Relaxed structures from a DFT study of interstitial N inside the layer in free-standing monolayer 2H-WS2

They can include metastable forms and reference structures, such as a clean host or a free molecule. Learned potentials proposed many of the starting structures, and made any amorphous part.

A slab (NS72W36, charge -1), relaxed in r2SCAN+rVV10:
109
Lattice="19.0199 0 0 -9.5099 16.4717 0 0 0 19" pbc="T T F"
S 3.209 1.829 7.941
S 6.353 1.825 7.935
S 9.499 1.825 7.935
S 12.643 1.829 7.941
S 0.144 1.912 7.886
S 15.708 1.912 7.886
S -1.584 4.618 7.909
S 1.604 4.608 7.941
S 4.765 4.58 7.939
S 7.926 4.576 7.938
S 11.087 4.58 7.938
S 14.247 4.608 7.941
S -3.171 7.335 7.938
S 0.003 7.335 7.938
S 3.173 7.333 7.935
S 6.342 7.32 7.938
S 9.51 7.32 7.938
S 12.679 7.333 7.935
S -4.749 10.069 7.936
S -1.584 10.07 7.936
S 1.58 10.069 7.936
S 4.746 10.058 7.935
S 7.926 10.055 7.938
S 11.106 10.058 7.935
S -6.328 12.802 7.938
S -3.165 12.809 7.936
S -0.003 12.809 7.936
S 3.159 12.802 7.938
S 6.321 12.778 7.941
S 9.53 12.779 7.941
S 7.926 15.391 7.886
S -7.887 15.534 7.909
S -1.584 15.55 7.936
S 4.719 15.535 7.909
S -4.741 15.551 7.938
S 1.572 15.551 7.938
N 17.436 0.915 9.499
W 4.782 2.746 9.501
W 7.926 2.744 9.501
W 11.07 2.746 9.501
W -1.584 2.826 9.5
W 1.653 2.784 9.501
W 14.198 2.784 9.5
W -3.163 5.509 9.5
W -0.006 5.509 9.5
W 3.184 5.512 9.501
W 6.345 5.492 9.501
W 9.507 5.492 9.501
W 12.667 5.512 9.501
W -4.756 8.245 9.501
W -1.584 8.246 9.501
W 1.587 8.245 9.501
W 4.755 8.236 9.501
W 7.926 8.231 9.501
W 11.096 8.236 9.501
W -6.331 10.974 9.501
W -3.166 10.982 9.501
W -0.002 10.982 9.501
W 3.163 10.974 9.501
W 6.328 10.958 9.501
W 9.523 10.958 9.501
W 7.926 13.648 9.501
W -7.905 13.722 9.501
W -4.745 13.721 9.501
W -1.584 13.723 9.501
W 1.576 13.721 9.501
W 4.736 13.722 9.5
W -9.439 16.431 9.5
W 6.271 16.431 9.5
W -6.326 16.456 9.501
W -3.16 16.468 9.501
W -0.009 16.468 9.501
W 3.158 16.456 9.501
S 3.208 1.829 11.061
S 6.352 1.825 11.067
S 9.499 1.825 11.067
S 12.643 1.829 11.061
S 0.142 1.912 11.114
S 15.709 1.912 11.114
S -1.584 4.618 11.092
S 1.604 4.608 11.061
S 4.764 4.58 11.064
S 7.926 4.576 11.064
S 11.087 4.58 11.064
S 14.248 4.608 11.06
S -3.171 7.334 11.063
S 0.002 7.334 11.063
S 3.172 7.333 11.067
S 6.341 7.32 11.064
S 9.51 7.32 11.064
S 12.679 7.333 11.067
S -4.748 10.069 11.066
S -1.584 10.07 11.066
S 1.58 10.069 11.066
S 4.746 10.058 11.067
S 7.926 10.056 11.064
S 11.106 10.058 11.067
S -6.328 12.802 11.064
S -3.165 12.809 11.066
S -0.003 12.809 11.066
S 3.159 12.802 11.063
S 6.321 12.779 11.061
S 9.53 12.779 11.061
S 7.926 15.392 11.114
S -7.887 15.535 11.092
S -1.584 15.55 11.066
S 4.719 15.535 11.091
S -4.741 15.551 11.064
S 1.573 15.551 11.063

A slab (NS72W36, charge -1), relaxed in HSE06:
109
Lattice="18.9535 0 0 -9.4768 16.4142 0 0 0 19" pbc="T T F"
S 7.897 14.781 7.57
S 0.026 1.967 8.222
S 15.769 1.968 8.221
S 6.269 12.608 8.206
S 9.527 12.608 8.207
S -6.312 12.745 8.223
S 3.153 12.745 8.221
S -3.158 12.764 8.242
S -0.001 12.764 8.242
S -7.945 15.524 8.185
S -4.745 15.509 8.221
S -1.579 15.509 8.239
S 1.586 15.509 8.22
S 4.788 15.524 8.184
S 6.316 1.838 8.261
S 9.478 1.838 8.26
S 3.157 1.854 8.251
S 12.637 1.854 8.25
S -1.579 4.631 8.281
S 1.586 4.61 8.288
S 4.737 4.572 8.295
S 7.898 4.563 8.297
S 11.058 4.572 8.295
S 14.21 4.61 8.288
S -3.16 7.32 8.296
S 0.002 7.32 8.296
S 3.157 7.295 8.303
S 6.317 7.276 8.313
S 9.479 7.276 8.313
S 12.638 7.295 8.303
S -4.736 10.025 8.274
S -1.579 10.035 8.273
S 1.578 10.025 8.274
S 4.725 9.978 8.281
S 7.898 9.963 8.293
S 11.071 9.978 8.282
N 7.899 16.217 8.387
W -0.055 0.092 9.701
W 15.852 0.092 9.699
W 7.898 13.513 9.674
W 4.764 13.668 9.733
W 11.031 13.668 9.735
W 3.138 0.002 9.768
W 6.31 -0.001 9.796
W 9.486 -0.001 9.795
W 12.657 0.002 9.766
W 4.735 2.733 9.828
W 7.897 2.727 9.832
W 11.06 2.733 9.827
W -1.579 2.8 9.808
W 1.59 2.779 9.822
W 14.204 2.779 9.822
W -6.317 10.941 9.82
W 3.159 10.941 9.819
W 6.299 10.883 9.836
W 9.496 10.883 9.837
W -3.16 10.957 9.822
W 0.002 10.957 9.821
W -4.748 13.686 9.783
W -1.579 13.686 9.796
W 1.589 13.686 9.782
W -3.16 5.505 9.856
W 0.002 5.505 9.856
W 3.158 5.48 9.862
W 6.316 5.458 9.864
W 9.479 5.457 9.864
W 12.637 5.48 9.862
W -4.737 8.221 9.855
W -1.579 8.231 9.851
W 1.579 8.222 9.855
W 4.731 8.189 9.866
W 7.898 8.176 9.873
W 11.064 8.189 9.866
S 7.898 15.424 11.179
S -0.006 1.826 11.339
S 15.801 1.825 11.338
S -6.348 12.8 11.333
S 3.19 12.801 11.332
S 6.316 12.758 11.321
S 9.478 12.758 11.321
S -7.963 15.52 11.279
S -4.768 15.506 11.337
S 1.61 15.506 11.336
S 4.806 15.52 11.276
S 3.148 1.799 11.362
S 6.312 1.802 11.376
S 9.483 1.801 11.375
S 12.647 1.798 11.361
S 4.733 4.537 11.412
S 7.898 4.531 11.413
S 11.062 4.537 11.411
S -1.579 4.584 11.407
S 1.575 4.57 11.413
S 14.22 4.569 11.412
S -3.156 7.324 11.417
S -0.002 7.324 11.417
S 3.148 7.299 11.424
S 6.311 7.275 11.43
S 9.484 7.274 11.43
S 12.648 7.298 11.424
S 4.716 10.026 11.406
S 7.897 10.014 11.414
S 11.079 10.026 11.406
S -4.738 10.062 11.392
S -1.579 10.067 11.391
S 1.579 10.063 11.392
S -3.17 12.794 11.357
S 0.012 12.795 11.356
S -1.579 15.506 11.351

A slab (NS72W36, charge -2, net moment 1 μB), relaxed in r2SCAN+rVV10:
109
Lattice="19.0199 0 0 -9.5099 16.4717 0 0 0 19" pbc="T T F"
S 7.928 14.827 7.57
S 3.169 1.856 8.243
S 12.684 1.856 8.243
S 0.027 1.976 8.21
S 15.826 1.976 8.21
S 6.284 12.645 8.194
S 9.57 12.645 8.194
S -6.331 12.786 8.217
S -3.166 12.806 8.238
S 0 12.806 8.238
S 3.165 12.787 8.217
S -7.976 15.573 8.183
S -4.761 15.559 8.217
S -1.583 15.559 8.234
S 1.596 15.559 8.217
S 4.81 15.574 8.183
S 6.34 1.839 8.254
S 9.514 1.84 8.254
S -1.583 4.647 8.274
S 1.594 4.624 8.279
S 4.754 4.585 8.289
S 7.927 4.572 8.292
S 11.099 4.584 8.29
S 14.26 4.623 8.28
S -3.17 7.344 8.289
S 0.003 7.345 8.289
S 3.169 7.317 8.296
S 6.341 7.297 8.306
S 9.512 7.298 8.306
S 12.684 7.317 8.297
S 4.739 10.008 8.275
S 7.926 9.994 8.287
S 11.115 10.007 8.275
S -4.751 10.058 8.27
S -1.583 10.066 8.269
S 1.585 10.058 8.27
N 7.928 16.264 8.387
W -0.053 0.1 9.698
W 15.909 0.098 9.697
W 7.926 13.523 9.667
W 4.784 13.709 9.733
W 11.07 13.708 9.733
W 3.151 0 9.765
W 12.703 0 9.765
W 4.753 2.738 9.823
W 7.927 2.728 9.828
W 11.101 2.737 9.824
W -1.583 2.808 9.802
W 1.595 2.786 9.816
W 14.257 2.786 9.817
W -1.583 8.252 9.848
W 6.317 10.92 9.832
W 9.536 10.919 9.832
W -6.338 10.977 9.818
W -3.168 10.993 9.82
W 0.002 10.994 9.82
W 3.172 10.977 9.818
W -4.763 13.727 9.781
W -1.582 13.732 9.795
W 1.597 13.727 9.781
W -3.176 16.469 9.793
W 0.011 16.469 9.793
W -3.172 5.524 9.851
W 0.006 5.524 9.851
W 3.168 5.498 9.858
W 6.341 5.474 9.86
W 9.512 5.475 9.861
W 12.685 5.497 9.858
W -4.751 8.246 9.852
W 1.586 8.246 9.852
W 4.75 8.211 9.863
W 7.927 8.201 9.869
W 11.103 8.211 9.863
S 7.928 15.46 11.161
S -0.006 1.836 11.338
S 15.86 1.834 11.338
S -6.367 12.839 11.335
S 3.201 12.84 11.335
S 6.336 12.795 11.326
S 9.517 12.794 11.326
S -7.991 15.572 11.277
S -4.784 15.557 11.336
S 1.619 15.557 11.336
S 4.825 15.573 11.277
S 3.159 1.803 11.36
S 6.335 1.805 11.375
S 9.518 1.805 11.376
S 12.694 1.803 11.361
S 7.927 4.541 11.411
S 11.104 4.55 11.409
S -1.583 4.599 11.404
S 1.583 4.583 11.411
S 4.75 4.55 11.409
S 14.272 4.583 11.412
S -3.166 7.346 11.417
S 0 7.346 11.416
S 3.16 7.32 11.424
S 6.337 7.296 11.429
S 9.517 7.296 11.43
S 12.693 7.32 11.424
S 7.926 10.045 11.411
S -4.753 10.094 11.392
S -1.583 10.095 11.391
S 1.587 10.094 11.391
S 4.734 10.056 11.406
S 11.12 10.056 11.406
S -3.178 12.836 11.358
S 0.012 12.836 11.358
S -1.583 15.557 11.352

A slab (NS72W36, net moment 1 μB), relaxed in r2SCAN+rVV10:
109
Lattice="19.0199 0 0 -9.5099 16.4717 0 0 0 19" pbc="T T F"
S 7.951 15.569 7.28
S -0.024 1.795 8.51
S 3.156 1.822 8.487
S 6.337 1.829 8.477
S 9.516 1.829 8.48
S 12.695 1.824 8.495
S 15.869 1.783 8.523
S -1.587 4.555 8.499
S 1.577 4.563 8.486
S 4.752 4.573 8.478
S 7.927 4.576 8.477
S 11.1 4.573 8.483
S 14.273 4.56 8.494
S -3.17 7.314 8.488
S -0.001 7.315 8.484
S 3.172 7.321 8.481
S 6.343 7.326 8.481
S 9.511 7.326 8.484
S 12.68 7.32 8.486
S -4.761 10.068 8.487
S -1.585 10.065 8.483
S 1.592 10.07 8.483
S 4.767 10.081 8.49
S 7.928 10.082 8.496
S 11.085 10.08 8.495
S -6.359 12.818 8.497
S -3.175 12.813 8.483
S 0.007 12.814 8.483
S 3.191 12.822 8.496
S 6.374 12.856 8.521
S 9.477 12.851 8.524
S -7.968 15.552 8.508
S -4.769 15.556 8.484
S -1.583 15.557 8.479
S 1.604 15.559 8.488
S 4.81 15.562 8.519
N 7.893 15.532 8.95
W 6.336 0 10.04
W 9.514 0 10.042
W 4.751 2.743 10.041
W 7.925 2.744 10.039
W 11.099 2.743 10.047
W 3.168 5.487 10.042
W 6.34 5.491 10.039
W 9.511 5.491 10.043
W 12.683 5.488 10.049
W -4.755 8.235 10.048
W -1.584 8.234 10.046
W 1.587 8.236 10.043
W 4.758 8.239 10.044
W 7.925 8.239 10.048
W 11.094 8.239 10.049
W -3.171 10.982 10.045
W 0.003 10.982 10.044
W -4.76 13.728 10.049
W -1.584 13.727 10.042
W 1.592 13.729 10.049
W 12.694 0 10.061
W 1.576 2.736 10.055
W 14.273 2.735 10.066
W 17.433 2.731 10.075
W -3.168 5.485 10.055
W 0 5.485 10.051
W -6.344 10.985 10.055
W 3.176 10.986 10.05
W 6.348 10.993 10.063
W 9.505 10.993 10.067
W 4.768 13.733 10.076
W 11.082 13.73 10.075
W 7.931 13.762 10.124
W 9.47 16.45 10.093
W -6.353 16.469 10.054
W 6.376 16.459 10.12
S 0.007 1.822 11.634
S 3.171 1.83 11.61
S 6.339 1.83 11.601
S 9.508 1.83 11.604
S 12.677 1.83 11.62
S -1.582 4.578 11.622
S 1.587 4.573 11.61
S 4.755 4.574 11.602
S 7.924 4.574 11.602
S 11.094 4.575 11.608
S 14.264 4.576 11.618
S -3.169 7.322 11.611
S 0.003 7.321 11.608
S 3.172 7.319 11.604
S 6.339 7.318 11.605
S 9.51 7.319 11.608
S 12.68 7.32 11.61
S -4.753 10.066 11.611
S -1.583 10.067 11.606
S 1.586 10.065 11.607
S 4.757 10.065 11.613
S 7.924 10.062 11.622
S 11.096 10.064 11.618
S -6.336 12.812 11.621
S -3.168 12.813 11.607
S 0 12.813 11.606
S 3.167 12.81 11.621
S 6.339 12.805 11.648
S -7.928 15.566 11.633
S -4.756 15.559 11.608
S -1.585 15.558 11.602
S 1.585 15.558 11.611
S 4.751 15.56 11.645
S 15.847 1.834 11.652
S 9.514 12.805 11.654
S 7.932 15.561 11.72

A slab (NS72W36, net moment 1 μB), relaxed in HSE06:
109
Lattice="18.9535 0 0 -9.4768 16.4142 0 0 0 19" pbc="T T F"
S 7.936 15.522 7.286
S -0.023 1.793 8.516
S 3.147 1.817 8.495
S 6.315 1.822 8.487
S 9.483 1.823 8.49
S 12.65 1.818 8.503
S 15.812 1.78 8.529
S -1.582 4.541 8.507
S 1.572 4.548 8.495
S 14.222 4.545 8.503
S 4.736 4.558 8.488
S 7.899 4.56 8.487
S 11.061 4.557 8.493
S -3.159 7.289 8.498
S -0.001 7.29 8.494
S 3.16 7.296 8.491
S 6.32 7.301 8.491
S 9.478 7.3 8.494
S 12.636 7.295 8.496
S -4.744 10.033 8.498
S -1.579 10.03 8.494
S 1.585 10.035 8.494
S 4.75 10.045 8.5
S 7.9 10.046 8.505
S 11.047 10.044 8.504
S -6.335 12.772 8.506
S -3.164 12.768 8.494
S 0.007 12.769 8.494
S 3.178 12.777 8.506
S 6.349 12.808 8.528
S 9.446 12.804 8.53
S -7.937 15.497 8.515
S -4.751 15.501 8.494
S -1.578 15.502 8.49
S 1.597 15.504 8.498
S 4.79 15.506 8.526
N 7.868 15.48 8.953
W 6.315 0 10.046
W 9.481 0 10.048
W 4.735 2.733 10.046
W 7.898 2.735 10.044
W 3.157 5.468 10.047
W 6.318 5.471 10.045
W 9.478 5.471 10.048
W 1.581 8.207 10.049
W 4.741 8.21 10.049
W -1.579 13.679 10.048
W 12.65 0 10.065
W 1.572 2.726 10.058
W 11.06 2.734 10.052
W 14.223 2.726 10.07
W 17.372 2.723 10.078
W -3.158 5.466 10.06
W 0 5.466 10.055
W 12.638 5.468 10.054
W -4.739 8.207 10.054
W -1.579 8.206 10.052
W 7.898 8.21 10.053
W 11.055 8.21 10.054
W -6.321 10.946 10.06
W -3.16 10.944 10.052
W 0.002 10.944 10.05
W 3.164 10.947 10.056
W 6.325 10.954 10.067
W 9.472 10.954 10.071
W -4.743 13.68 10.054
W 1.586 13.68 10.055
W 4.75 13.684 10.08
W 7.902 13.716 10.122
W 11.045 13.682 10.077
W -6.33 16.412 10.057
W 6.355 16.399 10.119
W 9.437 16.392 10.092
S 0.007 1.815 11.631
S 3.16 1.823 11.61
S 6.317 1.824 11.602
S 9.475 1.823 11.605
S 12.633 1.824 11.62
S 15.792 1.826 11.648
S -1.577 4.562 11.622
S 1.582 4.556 11.61
S 4.739 4.558 11.603
S 7.896 4.558 11.603
S 11.055 4.559 11.608
S 14.215 4.559 11.618
S -3.158 7.296 11.612
S 0.002 7.295 11.609
S 3.16 7.293 11.605
S 6.317 7.293 11.606
S 9.476 7.293 11.609
S 12.635 7.294 11.611
S -4.737 10.031 11.612
S -1.578 10.032 11.608
S 1.58 10.03 11.608
S 4.74 10.03 11.613
S 7.896 10.028 11.621
S 11.056 10.03 11.618
S -6.314 12.768 11.622
S -3.158 12.769 11.608
S 0 12.768 11.608
S 3.156 12.765 11.622
S 6.318 12.761 11.646
S 9.479 12.762 11.65
S -7.901 15.512 11.63
S -4.74 15.505 11.609
S -1.58 15.504 11.604
S 1.58 15.504 11.612
S 4.736 15.506 11.643
S 7.905 15.508 11.714

A slab (NS72W36, net moment 1 μB), relaxed in HSE06:
109
Lattice="18.9535 0 0 -9.4768 16.4142 0 0 0 19" pbc="T T F"
S 7.893 15.457 7.287
S -0.021 1.78 8.526
S 3.148 1.817 8.503
S 6.314 1.823 8.493
S 9.481 1.823 8.493
S 12.648 1.817 8.504
S 15.816 1.78 8.527
S -1.579 4.541 8.505
S 1.573 4.546 8.498
S 14.222 4.546 8.498
S 4.735 4.557 8.49
S 7.898 4.56 8.487
S 11.06 4.557 8.49
S -3.158 7.291 8.493
S 0 7.291 8.493
S 3.159 7.296 8.49
S 6.318 7.301 8.487
S 9.477 7.301 8.487
S 12.636 7.296 8.49
S -4.742 10.037 8.494
S -1.579 10.034 8.493
S 1.584 10.037 8.494
S 4.745 10.045 8.494
S 7.898 10.048 8.495
S 11.051 10.045 8.494
S -6.332 12.781 8.506
S -3.163 12.773 8.497
S 0.005 12.773 8.497
S 3.173 12.781 8.506
S 6.333 12.805 8.516
S 9.462 12.805 8.515
S -7.945 15.513 8.529
S -4.754 15.506 8.503
S -1.579 15.505 8.496
S 1.596 15.506 8.503
S 4.786 15.512 8.529
N 7.898 15.542 8.953
W 7.898 2.737 10.048
W 3.157 5.47 10.048
W 6.318 5.474 10.044
W 9.478 5.474 10.044
W 12.638 5.471 10.048
W -4.739 8.209 10.048
W -1.579 8.207 10.05
W 1.581 8.209 10.048
W 4.74 8.213 10.046
W 7.898 8.214 10.046
W 11.055 8.213 10.046
W 3.147 0.001 10.07
W 6.315 0.002 10.054
W 9.481 0.002 10.054
W 12.648 0.001 10.07
W 1.573 2.727 10.065
W 4.736 2.736 10.052
W 11.06 2.736 10.052
W 14.222 2.727 10.065
W 17.374 2.726 10.079
W -3.157 5.468 10.055
W -0.001 5.468 10.055
W -6.322 10.949 10.054
W -3.16 10.946 10.051
W 0.002 10.946 10.051
W 3.163 10.948 10.055
W 6.322 10.957 10.058
W 9.473 10.957 10.057
W -4.743 13.683 10.059
W -1.579 13.682 10.053
W 1.585 13.682 10.06
W 4.748 13.689 10.077
W 7.898 13.727 10.091
W 11.047 13.689 10.077
W 6.349 16.393 10.12
W 9.446 16.393 10.12
S 0.005 1.828 11.643
S 3.161 1.829 11.62
S 6.319 1.828 11.608
S 9.476 1.828 11.608
S 12.634 1.829 11.62
S 15.791 1.828 11.644
S -1.579 4.566 11.621
S 1.581 4.561 11.612
S 4.74 4.564 11.605
S 7.898 4.564 11.602
S 11.056 4.564 11.605
S 14.214 4.561 11.612
S -3.16 7.297 11.608
S 0.002 7.297 11.608
S 3.161 7.297 11.604
S 6.319 7.298 11.602
S 9.476 7.298 11.602
S 12.634 7.297 11.604
S -4.739 10.032 11.608
S -1.579 10.032 11.608
S 1.581 10.031 11.608
S 4.742 10.033 11.609
S 7.898 10.033 11.61
S 11.053 10.034 11.609
S -6.317 12.766 11.621
S -3.158 12.768 11.612
S 0 12.768 11.612
S 3.159 12.766 11.622
S 6.329 12.768 11.63
S 9.466 12.768 11.629
S -7.893 15.506 11.648
S -4.737 15.505 11.617
S -1.579 15.506 11.61
S 1.579 15.505 11.618
S 4.735 15.506 11.649
S 7.898 15.496 11.713

A slab (NS72W36, charge -1), relaxed in HSE06:
109
Lattice="18.9535 0 0 -9.4768 16.4142 0 0 0 19" pbc="T T F"
S 3.198 1.822 7.945
S 6.331 1.819 7.94
S 9.465 1.819 7.939
S 12.599 1.823 7.944
S 0.141 1.904 7.898
S 15.655 1.904 7.897
S -1.579 4.604 7.913
S 1.599 4.592 7.944
S 4.748 4.564 7.943
S 7.898 4.56 7.942
S 11.048 4.564 7.943
S 14.198 4.592 7.944
S -3.16 7.31 7.942
S 0.003 7.31 7.942
S 3.162 7.307 7.939
S 6.32 7.294 7.942
S 9.477 7.294 7.942
S 12.634 7.308 7.939
S -4.732 10.034 7.94
S -1.579 10.035 7.94
S 1.575 10.034 7.94
S 4.73 10.022 7.939
S 7.899 10.02 7.943
S 11.067 10.023 7.94
S 6.3 12.734 7.945
S 9.498 12.734 7.945
S -6.305 12.757 7.943
S -3.154 12.764 7.941
S -0.003 12.764 7.94
S 3.148 12.757 7.942
S 7.899 15.34 7.898
S -7.857 15.479 7.914
S -4.724 15.496 7.943
S -1.579 15.496 7.94
S 1.566 15.496 7.942
S 4.701 15.479 7.913
N 17.375 0.911 9.5
W 4.765 2.736 9.501
W 7.898 2.735 9.501
W 11.031 2.736 9.5
W -1.579 2.819 9.499
W 1.65 2.775 9.5
W 14.146 2.776 9.499
W -3.152 5.491 9.499
W -0.005 5.491 9.5
W 3.173 5.494 9.5
W 6.323 5.473 9.501
W 9.473 5.473 9.501
W 12.623 5.494 9.5
W -4.739 8.217 9.501
W -1.578 8.218 9.5
W 1.582 8.217 9.5
W 4.739 8.207 9.501
W 7.898 8.202 9.501
W 11.058 8.207 9.501
W -6.309 10.936 9.501
W -3.155 10.944 9.501
W -0.002 10.944 9.5
W 3.152 10.936 9.5
W 6.306 10.92 9.501
W 9.491 10.919 9.501
W 7.898 13.598 9.501
W -7.876 13.673 9.501
W -4.727 13.672 9.501
W -1.578 13.675 9.501
W 1.571 13.672 9.5
W 4.719 13.673 9.5
W -9.404 16.372 9.501
W -6.303 16.399 9.501
W -3.148 16.41 9.501
W -0.009 16.411 9.501
W 3.145 16.399 9.5
W 6.247 16.372 9.5
S 3.197 1.823 11.056
S 6.331 1.819 11.062
S 9.466 1.819 11.062
S 12.599 1.823 11.056
S 0.14 1.904 11.103
S 15.655 1.905 11.103
S -1.579 4.604 11.086
S 1.598 4.592 11.056
S 4.748 4.564 11.058
S 7.898 4.56 11.059
S 11.049 4.564 11.058
S 14.198 4.592 11.055
S -3.16 7.309 11.058
S 0.003 7.309 11.058
S 3.162 7.307 11.062
S 6.319 7.294 11.059
S 9.477 7.294 11.06
S 12.635 7.307 11.062
S -4.732 10.033 11.061
S -1.578 10.035 11.061
S 1.575 10.034 11.061
S 4.729 10.023 11.062
S 7.898 10.021 11.059
S 11.067 10.022 11.063
S 6.299 12.734 11.056
S 9.497 12.734 11.057
S -6.305 12.757 11.06
S -3.154 12.764 11.062
S -0.003 12.764 11.061
S 3.148 12.757 11.059
S 7.898 15.34 11.103
S -7.858 15.48 11.088
S -4.724 15.496 11.059
S -1.578 15.496 11.061
S 1.567 15.496 11.059
S 4.701 15.48 11.087

A slab (NS72W36, charge +1), relaxed in rev-vdW-DF2:
109
Lattice="19.0394 0 0 -9.5197 16.4886 0 0 0 19" pbc="T T F"
S 3.199 1.831 7.923
S 6.355 1.833 7.921
S 9.512 1.833 7.921
S 12.668 1.831 7.922
S 0.075 1.876 7.92
S 15.793 1.876 7.92
S 1.599 4.603 7.923
S 4.768 4.585 7.924
S 7.934 4.582 7.922
S 11.099 4.585 7.924
S 14.268 4.603 7.922
S -1.586 4.654 7.877
S -3.179 7.347 7.924
S 0.007 7.347 7.924
S 3.179 7.335 7.921
S 6.349 7.327 7.922
S 9.518 7.327 7.922
S 12.688 7.335 7.921
S -4.757 10.078 7.921
S -1.586 10.081 7.921
S 1.585 10.078 7.921
S 4.757 10.068 7.921
S 7.934 10.068 7.924
S 11.11 10.068 7.921
S -6.333 12.81 7.924
S -3.169 12.822 7.922
S -0.004 12.822 7.921
S 3.161 12.81 7.924
S 6.333 12.803 7.922
S 9.534 12.803 7.922
S -7.869 15.536 7.877
S 4.698 15.536 7.877
S 7.934 15.487 7.92
S -4.74 15.569 7.925
S -1.586 15.57 7.921
S 1.568 15.569 7.924
W 6.358 0.002 9.5
W 9.51 0.002 9.5
N 17.454 0.917 9.5
W 1.645 2.781 9.5
W 4.777 2.75 9.5
W 7.934 2.752 9.5
W 11.091 2.75 9.5
W 14.223 2.782 9.5
W -1.586 2.91 9.5
W -3.169 5.517 9.5
W -0.003 5.517 9.5
W 3.184 5.509 9.5
W 6.352 5.499 9.5
W 9.516 5.499 9.5
W 12.683 5.509 9.5
W 4.764 8.242 9.5
W 7.934 8.239 9.5
W 11.104 8.242 9.5
W -1.586 8.255 9.5
W 1.594 8.252 9.5
W 14.273 8.252 9.5
W -3.171 10.993 9.5
W -0.001 10.993 9.5
W 3.17 10.982 9.5
W 6.341 10.977 9.5
W 9.527 10.977 9.5
W 12.697 10.982 9.5
W -7.913 13.734 9.5
W -4.75 13.735 9.5
W -1.586 13.739 9.5
W 1.578 13.735 9.5
W 4.741 13.734 9.5
W 7.934 13.674 9.499
W -9.379 16.408 9.5
W 6.208 16.408 9.5
W -6.33 16.475 9.5
W 3.159 16.475 9.499
S 3.2 1.831 11.078
S 6.356 1.833 11.079
S 9.512 1.833 11.079
S 12.668 1.831 11.078
S 0.075 1.875 11.081
S 15.792 1.875 11.079
S 1.599 4.603 11.078
S 4.768 4.585 11.076
S 7.934 4.582 11.078
S 11.099 4.585 11.075
S 14.268 4.603 11.078
S -1.586 4.654 11.123
S -3.179 7.347 11.075
S 0.007 7.347 11.076
S 3.179 7.335 11.079
S 6.349 7.327 11.078
S 9.518 7.327 11.078
S 12.688 7.335 11.079
S -4.757 10.078 11.078
S -1.586 10.081 11.078
S 1.585 10.078 11.078
S 4.757 10.068 11.078
S 7.934 10.068 11.076
S 11.11 10.068 11.079
S -6.333 12.81 11.076
S -3.168 12.822 11.078
S -0.003 12.822 11.078
S 3.161 12.81 11.075
S 6.333 12.803 11.077
S 9.534 12.803 11.078
S -7.869 15.535 11.123
S 4.698 15.536 11.122
S 7.934 15.487 11.079
S -4.74 15.568 11.076
S -1.586 15.57 11.079
S 1.568 15.568 11.075

A slab (NS72W36, net moment 1 μB), relaxed in rev-vdW-DF2:
109
Lattice="19.0394 0 0 -9.5197 16.4886 0 0 0 19" pbc="T T F"
S 3.204 1.831 7.925
S 6.356 1.83 7.921
S 9.51 1.83 7.922
S 12.663 1.831 7.926
S 0.101 1.891 7.9
S 15.766 1.89 7.901
S -1.586 4.642 7.884
S 1.601 4.607 7.925
S 4.767 4.585 7.924
S 7.933 4.582 7.923
S 11.099 4.584 7.925
S 14.266 4.607 7.926
S -3.177 7.345 7.925
S 0.004 7.345 7.925
S 3.177 7.338 7.922
S 6.348 7.328 7.923
S 9.519 7.327 7.923
S 12.69 7.337 7.922
S -4.755 10.079 7.921
S -1.586 10.081 7.922
S 1.583 10.079 7.922
S 4.754 10.069 7.921
S 7.933 10.068 7.924
S 11.113 10.069 7.921
S -6.333 12.812 7.924
S -3.169 12.822 7.921
S -0.004 12.822 7.922
S 3.161 12.812 7.924
S 6.33 12.799 7.925
S 9.536 12.799 7.925
S -7.879 15.542 7.883
S 4.706 15.542 7.884
S 7.933 15.456 7.9
S -4.743 15.568 7.924
S -1.586 15.568 7.921
S 1.57 15.568 7.925
W 6.357 -0.001 9.499
W 9.51 -0.001 9.5
N 17.453 0.916 9.5
W 4.78 2.749 9.5
W 7.933 2.75 9.5
W 11.087 2.749 9.5
W 1.645 2.782 9.5
W 14.222 2.782 9.501
W -1.586 2.883 9.501
W -3.168 5.517 9.5
W -0.005 5.517 9.5
W 3.184 5.513 9.5
W 6.351 5.498 9.5
W 9.516 5.498 9.5
W 12.682 5.513 9.5
W 4.761 8.244 9.5
W 7.933 8.24 9.5
W 11.105 8.244 9.5
W -4.764 8.254 9.5
W -1.586 8.256 9.5
W 1.591 8.254 9.5
W -6.341 10.984 9.499
W -3.171 10.994 9.5
W -0.002 10.994 9.5
W 3.168 10.984 9.5
W 6.338 10.975 9.5
W 9.529 10.975 9.499
W -7.913 13.734 9.499
W -4.75 13.735 9.499
W -1.586 13.738 9.5
W 1.577 13.735 9.5
W 4.74 13.734 9.5
W 7.933 13.673 9.5
W -9.403 16.421 9.5
W 6.23 16.421 9.5
W -6.331 16.474 9.499
W 3.158 16.474 9.5
S 3.204 1.831 11.074
S 6.356 1.83 11.078
S 9.51 1.83 11.078
S 12.663 1.831 11.075
S 0.102 1.89 11.1
S 15.766 1.89 11.1
S -1.586 4.642 11.117
S 1.601 4.607 11.075
S 4.768 4.584 11.075
S 7.933 4.582 11.076
S 11.099 4.585 11.075
S 14.266 4.607 11.075
S -3.177 7.346 11.076
S 0.004 7.346 11.076
S 3.177 7.338 11.078
S 6.348 7.328 11.076
S 9.519 7.328 11.076
S 12.69 7.338 11.078
S -4.756 10.079 11.078
S -1.587 10.081 11.078
S 1.583 10.079 11.078
S 4.754 10.069 11.078
S 7.933 10.068 11.075
S 11.113 10.069 11.078
S -6.334 12.812 11.075
S -3.169 12.822 11.078
S -0.004 12.822 11.078
S 3.161 12.812 11.076
S 6.331 12.799 11.074
S 9.536 12.799 11.074
S -7.879 15.541 11.116
S 4.706 15.541 11.116
S 7.934 15.456 11.1
S -4.743 15.567 11.075
S -1.587 15.568 11.078
S 1.57 15.568 11.076
